Relaxed point defects in Cd5Te4Se (P3m1)

Each is one defect in a periodic cell, named by the atoms that it adds and removes. Nearby atoms may have rearranged, and its site needn't be the most stable one. Unless it was free, the lattice is the bulk crystal's, which may come from another functional.

Na in place of one Cd atom (Cd39NaSe8Te32, charge +1), relaxed in r2SCAN+rVV10:
80
Lattice="9.0929 0 0 4.5464 7.8747 0 0 0 37.2441" pbc="T T T"
Cd 4.572 0 0.119
Cd 2.336 3.987 0.184
Cd 6.697 4.062 0.26
Se 9.041 2.764 0.618
Se 11.398 6.593 0.753
Se 6.746 6.693 0.764
Se 4.525 2.568 0.872
Cd 8.979 2.647 3.313
Cd 11.288 6.521 3.428
Cd 6.634 6.553 3.446
Cd 4.416 2.51 3.556
Te 6.715 3.92 4.349
Te 8.964 0.069 4.374
Te 11.256 3.911 4.386
Te 8.994 7.758 4.413
Cd 9.105 0.068 7.235
Cd 6.839 3.988 7.217
Cd 4.563 0.026 7.267
Cd 11.374 3.981 7.253
Se 4.544 2.648 7.894
Se 9.08 2.665 7.929
Se 6.797 6.589 7.912
Se 11.373 6.587 7.919
Cd 4.473 2.568 10.556
Cd 9.005 2.571 10.59
Cd 6.727 6.503 10.572
Cd 11.292 6.501 10.58
Te 11.31 3.889 11.542
Te 9.028 7.833 11.529
Te 6.752 3.9 11.555
Te 13.576 7.838 11.558
Cd 0.046 0.037 14.38
Cd 4.594 0.034 14.351
Cd 2.327 3.974 14.365
Cd 6.867 3.975 14.378
Te 4.579 2.638 15.353
Te 9.13 2.649 15.358
Te 6.855 6.586 15.357
Te 11.394 6.582 15.355
Cd 4.524 2.552 18.159
Cd 9.074 2.567 18.164
Cd 6.798 6.504 18.164
Cd 11.344 6.497 18.162
Te 6.814 3.891 19.149
Te 2.276 3.887 19.157
Te 4.54 7.832 19.152
Te 9.093 7.822 19.163
Cd 0.101 0.025 21.949
Cd 6.931 3.953 21.944
Cd 4.648 0.015 21.959
Cd 2.391 3.946 21.956
Te 4.649 2.622 22.975
Te 9.184 2.633 22.967
Te 6.898 6.561 22.958
Te 11.455 6.558 22.956
Cd 6.823 6.477 25.74
Cd 11.398 6.47 25.739
Cd 4.607 2.511 25.761
Cd 9.131 2.58 25.755
Te 2.362 3.863 26.762
Te 6.87 3.883 26.804
Te 4.581 7.833 26.75
Te 9.134 7.772 26.767
Cd 0.116 0.017 29.522
Cd 2.381 3.856 29.547
Cd 9.224 7.818 29.541
Cd 7.168 3.898 29.577
Te 4.76 2.573 30.51
Te 6.903 6.538 30.632
Te 11.489 6.486 30.58
Te 9.304 2.542 30.741
Cd 4.659 1.86 33.137
Cd 6.335 6.942 33.328
Na 8.65 3.628 33.399
Cd 11.533 6.581 33.363
Te 8.804 0.634 34.373
Te 3.005 3.9 34.504
Te 9.009 7.321 34.511
Te 5.785 4.369 34.659
Cd 9.073 0.089 37.131

Na in place of one Cd atom (Cd39NaSe8Te32, atomic moments summing to 0.6 μB), relaxed in r2SCAN+rVV10:
80
Lattice="9.0929 0 0 4.5464 7.8747 0 0 0 37.2441" pbc="T T T"
Cd 4.577 0.048 0.024
Cd 2.342 3.998 0.049
Cd 6.796 4.052 0.101
Se 9.078 2.722 0.668
Se 11.385 6.602 0.729
Se 6.786 6.68 0.745
Se 4.554 2.619 0.802
Cd 8.978 2.626 3.313
Cd 4.427 2.534 3.441
Cd 6.667 6.547 3.387
Cd 11.275 6.521 3.37
Te 8.98 0.033 4.366
Te 6.718 3.924 4.355
Te 11.272 3.912 4.372
Te 9.002 7.797 4.397
Cd 4.573 0.048 7.214
Cd 9.114 0.07 7.189
Cd 6.844 4 7.181
Cd 11.386 3.994 7.195
Se 4.547 2.66 7.903
Se 9.088 2.67 7.916
Se 6.809 6.601 7.91
Se 11.374 6.596 7.916
Cd 4.462 2.565 10.546
Cd 9.003 2.571 10.557
Cd 6.725 6.504 10.552
Cd 11.282 6.5 10.557
Te 11.303 3.892 11.55
Te 9.025 7.831 11.543
Te 6.751 3.899 11.553
Te 13.572 7.839 11.554
Cd 0.044 0.04 14.367
Cd 4.59 0.036 14.358
Cd 2.322 3.976 14.365
Cd 6.864 3.977 14.366
Te 4.577 2.643 15.363
Te 9.123 2.648 15.364
Te 6.847 6.585 15.364
Te 11.393 6.584 15.365
Cd 4.523 2.559 18.176
Cd 9.071 2.562 18.177
Cd 6.793 6.5 18.178
Cd 11.343 6.496 18.178
Te 2.271 3.887 19.177
Te 6.815 3.889 19.169
Te 4.541 7.828 19.174
Te 9.087 7.824 19.169
Cd 0.098 0.017 21.987
Cd 4.643 0.007 21.98
Cd 2.384 3.942 21.991
Cd 6.92 3.945 21.98
Te 4.64 2.61 22.993
Te 9.178 2.626 22.984
Te 6.899 6.556 22.975
Te 11.448 6.557 22.973
Cd 4.594 2.515 25.808
Cd 9.12 2.564 25.8
Cd 6.843 6.477 25.785
Cd 11.401 6.473 25.784
Te 2.342 3.864 26.775
Te 6.863 3.88 26.808
Te 4.589 7.818 26.77
Te 9.141 7.778 26.805
Cd 0.099 0.018 29.575
Cd 2.348 3.878 29.588
Cd 7.061 3.917 29.622
Cd 9.21 7.819 29.622
Te 4.685 2.585 30.531
Te 6.881 6.544 30.639
Te 11.48 6.495 30.609
Te 9.235 2.566 30.683
Cd 4.576 2.202 33.267
Cd 11.493 6.515 33.43
Cd 6.44 6.809 33.417
Na 8.797 3.395 33.49
Te 8.857 0.49 34.363
Te 9.042 7.556 34.443
Te 2.581 3.87 34.456
Te 6.136 4.244 34.589
Cd 9.095 0.071 37.119

Na in place of one Cd atom (Cd89NaSe18Te72, charge -1), relaxed in r2SCAN+rVV10:
180
Lattice="13.6393 0 0 6.8197 11.812 0 0 0 37.2441" pbc="T T T"
Cd 4.552 0.028 -0.002
Cd 9.111 0.029 -0.003
Cd 6.836 3.948 0.016
Cd 2.311 3.977 0.044
Cd 11.372 3.976 0.028
Cd 9.106 7.905 0.012
Cd 13.651 7.901 0.003
Cd 18.194 7.908 0.021
Se 6.827 6.578 0.746
Se 13.644 10.525 0.733
Se 4.569 2.633 0.77
Se 9.098 2.637 0.769
Se 13.656 2.656 0.752
Se 11.374 6.6 0.765
Se 15.921 6.605 0.775
Se 9.104 10.524 0.751
Se 18.191 10.528 0.759
Cd 4.538 2.615 3.403
Cd 9.074 2.612 3.402
Cd 13.627 2.631 3.373
Cd 6.799 6.557 3.382
Cd 11.346 6.567 3.399
Cd 15.895 6.574 3.41
Cd 9.07 10.499 3.382
Cd 13.616 10.495 3.371
Cd 18.164 10.503 3.392
Te 13.626 0.011 4.389
Te 6.812 3.942 4.405
Te 11.357 3.939 4.395
Te 15.906 3.943 4.394
Te 9.074 7.881 4.396
Te 13.623 7.885 4.408
Te 18.18 7.882 4.405
Te 11.351 11.806 4.399
Te 15.891 11.805 4.406
Cd 0.017 0.021 7.204
Cd 4.564 0.017 7.215
Cd 9.108 0.018 7.223
Cd 2.291 3.958 7.209
Cd 6.837 3.958 7.221
Cd 11.384 3.959 7.21
Cd 4.565 7.896 7.221
Cd 9.107 7.896 7.214
Cd 13.655 7.898 7.223
Se 4.558 2.639 7.941
Se 9.107 2.641 7.943
Se 13.653 2.642 7.938
Se 6.832 6.579 7.948
Se 11.376 6.579 7.94
Se 15.925 6.579 7.94
Se 9.103 10.517 7.939
Se 18.201 10.518 7.944
Se 13.65 10.517 7.952
Cd 4.527 2.615 10.58
Cd 9.079 2.614 10.582
Cd 13.623 2.617 10.576
Cd 6.803 6.556 10.587
Cd 11.349 6.555 10.578
Cd 15.896 6.552 10.578
Cd 9.074 10.492 10.576
Cd 13.622 10.492 10.59
Cd 18.172 10.493 10.581
Te 13.63 -0.001 11.582
Te 6.808 3.931 11.578
Te 11.357 3.936 11.58
Te 15.9 3.934 11.583
Te 9.085 7.874 11.581
Te 13.629 7.869 11.581
Te 18.171 7.873 11.581
Te 11.351 11.807 11.582
Te 15.904 11.806 11.585
Cd 0.02 0.019 14.394
Cd 4.558 0.019 14.395
Cd 9.119 0.02 14.4
Cd 2.289 3.958 14.396
Cd 6.836 3.953 14.391
Cd 11.382 3.954 14.394
Cd 4.559 7.897 14.395
Cd 9.115 7.897 14.395
Cd 13.657 7.891 14.394
Te 4.557 2.638 15.392
Te 9.103 2.639 15.399
Te 13.65 2.638 15.394
Te 6.832 6.577 15.378
Te 11.379 6.573 15.395
Te 15.923 6.576 15.397
Te 9.101 10.514 15.4
Te 13.651 10.516 15.381
Te 18.205 10.514 15.4
Cd 4.525 2.608 18.215
Cd 9.074 2.608 18.222
Cd 13.616 2.608 18.217
Cd 6.8 6.544 18.196
Cd 11.345 6.541 18.217
Cd 15.889 6.541 18.22
Cd 9.066 10.482 18.221
Cd 13.613 10.482 18.196
Cd 18.17 10.484 18.224
Te 6.804 3.929 19.198
Te 11.351 3.924 19.216
Te 15.896 3.922 19.21
Te 4.536 7.858 19.194
Te 9.073 7.858 19.197
Te 13.622 7.867 19.198
Te 11.352 11.796 19.199
Te 15.892 11.794 19.194
Te 20.444 11.803 19.219
Cd 0.017 0.02 22.046
Cd 2.288 3.944 22.039
Cd 11.387 3.941 22.045
Cd 6.836 3.956 22.018
Cd 4.578 7.877 22.013
Cd 9.096 7.875 22.015
Cd 13.653 7.902 22.018
Cd 11.396 11.806 22.018
Cd 15.912 11.807 22.013
Te 4.567 2.618 22.987
Te 9.095 2.618 22.987
Te 13.654 2.634 23.033
Te 6.831 6.564 23.03
Te 11.375 6.576 22.989
Te 15.924 6.579 22.985
Te 9.11 10.495 22.988
Te 13.65 10.503 23.043
Te 18.189 10.5 22.984
Cd 4.55 2.585 25.807
Cd 9.044 2.588 25.806
Cd 11.34 6.573 25.81
Cd 15.899 6.568 25.805
Cd 9.097 10.456 25.808
Cd 18.139 10.457 25.802
Cd 13.616 2.599 25.882
Cd 6.799 6.536 25.862
Cd 13.615 10.474 25.88
Te 11.316 3.939 26.745
Te 6.803 11.752 26.743
Te 2.288 3.935 26.75
Te 6.802 3.911 26.837
Te 13.626 7.845 26.839
Te 9.078 7.859 26.842
Te 18.169 7.859 26.838
Te 11.341 11.795 26.843
Te 15.902 11.795 26.832
Cd 2.282 3.941 29.58
Cd 11.376 3.951 29.574
Cd 6.826 11.8 29.566
Cd 4.529 0.016 29.688
Cd 9.117 0.015 29.675
Cd 6.826 3.918 29.68
Cd 9.114 7.891 29.686
Cd 13.647 7.865 29.686
Cd 18.176 7.885 29.683
Te 13.643 2.615 30.419
Te 9.117 2.638 30.646
Te 6.822 6.558 30.64
Te 13.638 10.507 30.632
Te 4.53 2.639 30.66
Te 11.366 6.544 30.66
Te 15.918 6.541 30.661
Te 9.071 10.511 30.656
Te 18.206 10.508 30.65
Na 13.671 2.744 33.292
Cd 9.108 2.638 33.487
Cd 4.506 2.652 33.501
Cd 11.316 6.499 33.509
Cd 15.94 6.543 33.508
Cd 6.808 6.556 33.48
Cd 8.981 10.538 33.5
Cd 13.591 10.484 33.466
Cd 18.235 10.552 33.495
Te 4.506 0.002 34.428
Te 6.818 3.928 34.442
Te 9.079 7.902 34.44
Te 13.623 7.856 34.428
Te 18.196 7.919 34.446
Te 15.883 11.8 34.423
Te 13.614 0.091 34.468
Te 11.331 3.927 34.499
Te 2.319 3.982 34.518
Cd 0.016 0.022 37.237
